Relaxed surfaces of Zn4MnCoGe3Te9 (Cm)

Miller indices refer to the conventional cell with roughly a = 22.3 Å, b = 4.3 Å, c = 11.1 Å, beta = 103.0°. A slab's termination, or an adsorbate's site, needn't be the most stable one. Unless it was free, the lattice is the bulk crystal's, which may come from another functional.

A (20-1) slab (4 Co, 12 Ge, 4 Mn, 36 Te and 16 Zn atoms), relaxed in r2SCAN with the first 36 atoms held:
72
Lattice="8.5591 0 0 2.1162 13.8303 0 0 0 31.7267" pbc="T T F"
Co 4.237 2.863 11.757
Co 8.516 2.863 11.757
Te 2.099 11.641 12.649
Te 6.378 11.641 12.649
Te 2.1 7.249 12.99
Te 6.379 7.249 12.99
Ge 4.238 9.125 13.042
Ge 8.518 9.125 13.042
Zn 4.238 13.179 13.018
Zn 8.518 13.179 13.018
Te 4.245 3.7 14.189
Te 8.524 3.7 14.189
Zn 2.106 5.144 14.651
Zn 6.386 5.144 14.651
Te 2.111 0.122 15.561
Te 6.391 0.122 15.561
Te 4.231 9.643 15.829
Te 8.51 9.643 15.829
Zn 4.249 1.664 15.898
Zn 8.529 1.664 15.898
Ge 2.086 11.501 15.957
Ge 6.366 11.501 15.957
Te 2.105 5.981 17.136
Te 6.385 5.981 17.136
Mn 4.243 7.548 17.554
Mn 8.522 7.548 17.554
Te 4.24 2.41 18.451
Te 8.52 2.41 18.451
Zn 2.1 3.935 18.822
Zn 6.38 3.935 18.822
Te 2.076 11.857 18.801
Te 6.356 11.857 18.801
Ge 4.218 13.729 18.889
Ge 8.497 13.729 18.889
Te 4.22 8.46 20.099
Te 8.5 8.46 20.099
Te 2.154 2.642 7.288
Te 6.434 2.642 7.288
Ge 4.29 4.37 7.524
Ge 8.57 4.37 7.524
Te 2.099 12.671 8.252
Te 6.379 12.671 8.252
Mn 2.116 0.368 8.862
Mn 6.395 0.368 8.862
Te 4.223 9.176 9.923
Te 8.502 9.176 9.923
Zn 2.102 10.817 10.068
Zn 6.381 10.817 10.068
Te 4.288 4.929 10.252
Te 8.567 4.929 10.252
Ge 2.209 6.902 10.282
Ge 6.489 6.902 10.282
Te 2.11 1.466 11.387
Te 6.39 1.466 11.387
Co 2.076 9.863 20.504
Co 6.355 9.863 20.504
Ge 4.242 2.058 21.302
Ge 8.521 2.058 21.302
Te 2.087 4.759 21.309
Te 6.367 4.759 21.309
Te 2.098 0.238 21.616
Te 6.378 0.238 21.616
Zn 4.2 11.049 21.55
Zn 8.48 11.049 21.55
Zn 4.227 6.241 21.768
Zn 8.506 6.241 21.768
Te 2.061 10.86 23.086
Te 6.34 10.86 23.086
Zn 2.07 8.368 23.814
Zn 6.35 8.368 23.814
Te 4.21 7.024 24.285
Te 8.49 7.024 24.285

A (20-1) slab (4 Co, 12 Ge, 4 Mn, 36 Te and 16 Zn atoms), relaxed in r2SCAN with the first 36 atoms held:
72
Lattice="8.5591 0 0 2.1162 13.8303 0 0 0 31.7267" pbc="T T F"
Co 4.237 2.863 11.757
Co 8.516 2.863 11.757
Te 2.099 11.641 12.649
Te 6.378 11.641 12.649
Te 2.1 7.249 12.99
Te 6.379 7.249 12.99
Ge 4.238 9.125 13.042
Ge 8.518 9.125 13.042
Zn 4.238 13.179 13.018
Zn 8.518 13.179 13.018
Te 4.245 3.7 14.189
Te 8.524 3.7 14.189
Zn 2.106 5.144 14.651
Zn 6.386 5.144 14.651
Te 2.111 0.122 15.561
Te 6.391 0.122 15.561
Te 4.231 9.643 15.829
Te 8.51 9.643 15.829
Zn 4.249 1.664 15.898
Zn 8.529 1.664 15.898
Ge 2.086 11.501 15.957
Ge 6.366 11.501 15.957
Te 2.105 5.981 17.136
Te 6.385 5.981 17.136
Mn 4.243 7.548 17.554
Mn 8.522 7.548 17.554
Te 4.24 2.41 18.451
Te 8.52 2.41 18.451
Zn 2.1 3.935 18.822
Zn 6.38 3.935 18.822
Te 2.076 11.857 18.801
Te 6.356 11.857 18.801
Ge 4.218 13.729 18.889
Ge 8.497 13.729 18.889
Te 4.22 8.46 20.099
Te 8.5 8.46 20.099
Te 2.107 2.654 7.275
Te 6.386 2.654 7.275
Ge 4.246 4.382 7.52
Ge 8.525 4.382 7.52
Te 2.074 12.704 8.266
Te 6.353 12.704 8.266
Mn 2.092 0.39 8.861
Mn 6.372 0.39 8.861
Te 4.224 9.202 9.957
Te 8.503 9.202 9.957
Zn 2.096 10.83 10.063
Zn 6.376 10.83 10.063
Te 4.263 4.925 10.254
Te 8.543 4.925 10.254
Ge 2.161 6.888 10.275
Ge 6.44 6.888 10.275
Te 2.11 1.464 11.391
Te 6.39 1.464 11.391
Co 2.082 9.879 20.517
Co 6.361 9.879 20.517
Ge 4.233 2.078 21.297
Ge 8.513 2.078 21.297
Te 2.041 4.747 21.311
Te 6.32 4.747 21.311
Te 2.069 0.255 21.615
Te 6.349 0.255 21.615
Zn 4.068 11.093 21.551
Zn 8.348 11.093 21.551
Zn 4.18 6.248 21.749
Zn 8.459 6.248 21.749
Te 1.914 10.871 23.077
Te 6.193 10.871 23.077
Zn 1.952 8.373 23.794
Zn 6.231 8.373 23.794
Te 4.094 7.031 24.268
Te 8.373 7.031 24.268

A (20-1) slab (4 Co, 12 Ge, 4 Mn, 36 Te and 16 Zn atoms), relaxed in r2SCAN with the first 34 atoms held:
72
Lattice="8.5591 0 0 2.1162 13.8303 0 0 0 30.48" pbc="T T F"
Te 4.266 0.262 11.684
Te 8.546 0.262 11.684
Ge 2.125 2.138 11.736
Ge 6.405 2.138 11.736
Zn 2.125 6.192 11.711
Zn 6.405 6.192 11.711
Te 4.248 10.542 12.882
Te 8.528 10.542 12.882
Zn 2.109 11.986 13.345
Zn 6.389 11.986 13.345
Te 2.115 6.965 14.254
Te 6.394 6.965 14.254
Te 2.118 2.656 14.523
Te 6.397 2.656 14.523
Zn 4.253 8.506 14.591
Zn 8.532 8.506 14.591
Ge 4.253 4.513 14.651
Ge 8.533 4.513 14.651
Te 2.109 12.824 15.829
Te 6.388 12.824 15.829
Mn 2.13 0.561 16.248
Mn 6.41 0.561 16.248
Te 4.244 9.253 17.144
Te 8.523 9.253 17.144
Te 4.243 4.87 17.495
Te 8.522 4.87 17.495
Zn 2.104 10.777 17.515
Zn 6.383 10.777 17.515
Ge 2.105 6.742 17.583
Ge 6.384 6.742 17.583
Te 2.107 1.472 18.793
Te 6.387 1.472 18.793
Co 4.237 2.863 19.14
Co 8.516 2.863 19.14
Te 4.298 5.445 6.9
Te 8.577 5.445 6.9
Mn 2.156 6.452 8.101
Mn 6.435 6.452 8.101
Te 2.136 2.031 8.637
Te 6.416 2.031 8.637
Te 4.229 11.696 8.748
Te 8.509 11.696 8.748
Zn 4.269 3.628 8.788
Zn 8.549 3.628 8.788
Ge 2.076 13.494 9.038
Ge 6.356 13.494 9.038
Te 2.113 8.315 10.066
Te 6.393 8.315 10.066
Co 4.245 9.751 10.422
Co 8.525 9.751 10.422
Te 4.264 4.633 11.358
Te 8.543 4.633 11.358
Te 2.05 11.684 20.089
Te 6.33 11.684 20.089
Zn 1.947 4.118 20.203
Zn 6.226 4.118 20.203
Ge 4.198 8.832 20.335
Ge 8.477 8.832 20.335
Te 2.051 7.007 20.356
Te 6.331 7.007 20.356
Zn 4.188 13.227 20.516
Zn 8.468 13.227 20.516
Te 4.082 3.875 21.737
Te 8.361 3.875 21.737
Zn 4.151 1.441 22.524
Zn 8.43 1.441 22.524
Ge 2.049 11.082 22.878
Ge 6.329 11.082 22.878
Te 2.012 0.106 23.067
Te 6.292 0.106 23.067
Te 4.185 9.308 23.063
Te 8.465 9.308 23.063

A (10-1) slab (4 Co, 12 Ge, 4 Mn, 36 Te and 16 Zn atoms), relaxed in r2SCAN with the first 28 atoms held:
72
Lattice="8.5591 0 0 -0.0505 22.5585 0 0 0 24.601" pbc="T T F"
Te -0.004 5.995 10.353
Te 4.275 5.995 10.353
Ge -0.038 17.115 10.692
Ge 4.242 17.115 10.692
Zn 2.14 1.534 10.874
Zn 6.419 1.534 10.874
Te -0.049 22.54 11.157
Te 4.231 22.54 11.157
Te 2.103 15.364 11.367
Te 6.383 15.364 11.367
Co 4.24 10.841 11.918
Co 8.52 10.841 11.918
Te 2.111 9.424 12.134
Te 6.39 9.424 12.134
Ge 2.09 20.43 12.467
Ge 6.369 20.43 12.467
Zn -0.009 4.756 12.698
Zn 4.27 4.756 12.698
Te 2.131 3.206 12.943
Te 6.411 3.206 12.943
Te 4.234 18.666 13.064
Te 8.514 18.666 13.064
Zn 2.109 14.06 13.711
Zn 6.389 14.06 13.711
Te 4.248 12.55 13.84
Te 8.528 12.55 13.84
Ge 4.271 1.057 14.315
Ge 8.551 1.057 14.315
Ge -0.023 10.739 7.314
Ge 4.256 10.739 7.314
Te 4.235 15.909 7.49
Te 8.514 15.909 7.49
Te 2.121 9.01 7.686
Te 6.4 9.01 7.686
Zn 2.095 17.304 7.818
Zn 6.375 17.304 7.818
Te 2.095 19.842 8.262
Te 6.374 19.842 8.262
Te 2.144 2.528 8.437
Te 6.424 2.528 8.437
Zn 0.005 3.843 8.959
Zn 4.285 3.843 8.959
Ge 2.11 13.91 8.99
Ge 6.39 13.91 8.99
Zn -0.045 20.722 9.351
Zn 4.235 20.722 9.351
Te 4.245 12.155 9.719
Te 8.524 12.155 9.719
Mn 2.132 7.67 10.062
Mn 6.412 7.67 10.062
Zn 2.13 7.997 14.471
Zn 6.41 7.997 14.471
Te -0.008 6.445 14.692
Te 4.271 6.445 14.692
Te 2.109 21.778 14.859
Te 6.388 21.778 14.859
Mn 4.154 17.369 15.561
Mn 8.433 17.369 15.561
Ge 2.129 3.965 15.705
Ge 6.409 3.965 15.705
Zn -0.024 10.752 15.725
Zn 4.256 10.752 15.725
Te 2.027 15.766 15.666
Te 6.307 15.766 15.666
Co 2.193 19.602 16.276
Co 6.473 19.602 16.276
Te 2.116 9.636 16.571
Te 6.396 9.636 16.571
Te 4.271 2.385 16.652
Te 8.551 2.385 16.652
Te 0.073 19.206 17.545
Te 4.352 19.206 17.545

A (40-1) slab (4 Co, 12 Ge, 4 Mn, 36 Te and 16 Zn atoms), relaxed in r2SCAN with the first 28 atoms held:
72
Lattice="8.5591 0 0 -2.1599 22.4249 0 0 0 24.9978" pbc="T T F"
Zn -0.003 4.959 10.624
Zn 4.276 4.959 10.624
Ge 2.129 9.253 10.684
Ge 6.408 9.253 10.684
Te -0.011 11.724 11.297
Te 4.269 11.724 11.297
Te 2.114 15.58 11.573
Te 6.393 15.58 11.573
Te -0.03 19.215 11.693
Te 4.25 19.215 11.693
Zn 2.129 12.999 12.232
Zn 6.408 12.999 12.232
Co -0.036 16.728 12.431
Co 4.243 16.728 12.431
Ge 2.112 20.906 12.499
Ge 6.391 20.906 12.499
Te 2.131 0.966 13.068
Te 6.411 0.966 13.068
Te -0.004 4.768 13.239
Te 4.275 4.768 13.239
Te 2.121 8.65 13.454
Te 6.401 8.65 13.454
Zn -0.009 2.228 14
Zn 4.27 2.228 14
Mn 2.133 6.05 14.232
Mn 6.413 6.05 14.232
Ge -0.023 10.313 14.291
Ge 4.256 10.313 14.291
Ge 0.001 8.864 7.453
Te 2 10.724 7.725
Te 4.245 14.474 7.651
Te -0.046 14.645 7.719
Te 2.117 18.4 8.014
Te 6.366 18.402 8.012
Te 6.48 10.614 8.124
Zn 0.015 12.229 8.637
Zn 4.094 12.136 8.71
Mn 2.147 15.76 8.754
Mn 6.331 15.765 8.773
Ge -0.048 19.857 9.003
Ge 4.236 19.855 9.008
Te 2.136 3.888 9.536
Te 6.418 3.873 9.548
Te 2.122 22.272 9.666
Te 6.395 22.268 9.654
Te 4.293 7.612 9.912
Te -0.025 7.625 9.97
Zn 2.131 1.348 10.096
Zn 6.419 1.344 10.111
Zn 2.104 17.544 13.833
Zn 6.387 17.515 13.845
Te 6.388 12.736 14.931
Te 2.135 12.768 14.991
Zn -0.063 14.198 15.026
Zn 4.305 14.227 15.043
Te -0.024 16.74 15.222
Te 4.241 16.765 15.229
Te 2.111 20.166 15.241
Te 6.397 20.164 15.236
Co 0.157 7.203 15.51
Ge -0.032 21.972 15.536
Ge 4.255 21.973 15.537
Co 4.331 7.06 16.088
Te 0.019 2.091 16.675
Te 4.321 2.099 16.687
Zn 2.173 3.532 16.657
Zn 6.447 3.576 16.672
Te 6.624 6.137 16.931
Te 0.025 9.472 16.882
Te 4.359 9.524 16.904
Te 2.13 6.086 16.954
Ge 2.138 10.985 17.413

A (91-1) slab (6 Co, 18 Ge, 6 Mn, 54 Te and 24 Zn atoms), relaxed in r2SCAN with the first 36 atoms held:
108
Lattice="11.8603 0 0 2.562 20.2428 0 0 0 25.1219" pbc="T T F"
Zn 6.796 0.358 11.45
Te 6.518 2.965 11.424
Te 12.24 16.492 11.437
Ge 1.068 3.162 11.457
Zn 8.943 4.052 11.473
Te 1.312 5.994 11.452
Te 8.812 6.709 11.481
Co 3.677 7.061 11.468
Ge 9.745 9.851 11.488
Zn 5.846 10.792 11.494
Te 9.949 12.683 11.466
Te 5.691 13.448 11.482
Mn 12.417 13.811 11.498
Ge 6.657 16.631 11.452
Zn 2.798 17.58 11.46
Te 6.929 19.465 11.47
Te 2.633 20.229 11.454
Te 3.449 9.634 11.556
Zn 10.551 0.704 13.602
Te 2.821 2.589 13.612
Te 10.386 3.353 13.596
Zn 5.251 3.725 13.592
Te 4.973 6.332 13.566
Ge 11.383 6.529 13.599
Zn 7.398 7.419 13.615
Te 11.627 9.361 13.594
Te 7.267 10.076 13.623
Co 2.131 10.429 13.611
Ge 8.2 13.218 13.63
Zn 4.301 14.159 13.636
Te 8.403 16.05 13.608
Te 4.145 16.816 13.624
Mn 10.871 17.178 13.64
Te 10.695 19.859 13.579
Ge 5.112 19.998 13.594
Te 1.903 13.001 13.698
Te 11.967 16.447 6.943
Te 9.804 12.783 7.006
Te 6.743 19.556 7.011
Te 6.227 2.925 7.093
Te 1.042 6.046 7.078
Te 3.223 9.502 7.073
Te 2.639 20.13 7.149
Te 8.733 6.608 7.179
Te 5.724 13.341 7.153
Ge 0.753 3.398 7.445
Ge 9.452 10.119 7.424
Ge 6.443 16.891 7.441
Zn 2.251 17.652 7.678
Zn 8.385 4.13 7.771
Zn 5.256 10.886 7.76
Zn 11.93 14.021 7.798
Co 6.059 0.604 8.135
Mn 2.666 7.427 8.766
Ge 10.937 6.509 8.941
Ge 7.944 13.308 9.016
Ge 4.858 20.069 8.984
Zn 10.528 0.557 9.244
Te 2.709 2.65 9.248
Te 11.352 9.336 9.233
Zn 4.358 14.078 9.246
Te 4.168 16.75 9.232
Zn 10.889 17.161 9.23
Te 10.35 3.238 9.253
Co 5.146 3.648 9.299
Zn 7.376 7.31 9.314
Te 7.226 9.987 9.273
Mn 2.049 10.358 9.292
Te 1.908 13.043 9.298
Te 8.347 16.131 9.255
Te 10.627 19.794 9.297
Te 4.967 6.204 9.435
Te 6.561 2.869 15.718
Te 3.438 9.648 15.692
Zn 8.985 3.937 15.791
Te 1.167 5.988 15.814
Te 8.828 6.618 15.82
Zn 3.712 7.025 15.825
Zn 5.885 10.687 15.832
Te 9.96 12.779 15.799
Te 5.727 13.366 15.846
Co 12.424 13.713 15.825
Te 12.233 16.3 15.806
Te 2.588 20.085 15.84
Mn 6.767 0.141 15.881
Zn 2.798 17.402 15.858
Te 6.721 19.476 15.854
Ge 0.717 3.167 16.096
Ge 9.557 9.967 16.054
Ge 6.39 16.655 16.087
Co 10.301 17.448 16.966
Mn 4.654 3.912 17.241
Zn 1.643 10.623 17.237
Zn 9.97 0.771 17.377
Zn 6.946 7.562 17.384
Zn 3.794 14.265 17.382
Ge 11.104 6.734 17.62
Ge 8.044 13.531 17.608
Ge 4.802 20.189 17.678
Te 10.349 3.252 17.909
Te 7.342 10.039 17.903
Te 8.345 16.191 18.015
Te 4.201 16.73 17.958
Te 2.507 2.612 18.143
Te 4.782 6.417 18.142
Te 11.392 9.398 18.07
Te 13.505 13.053 18.075
Te 10.513 19.681 18.207
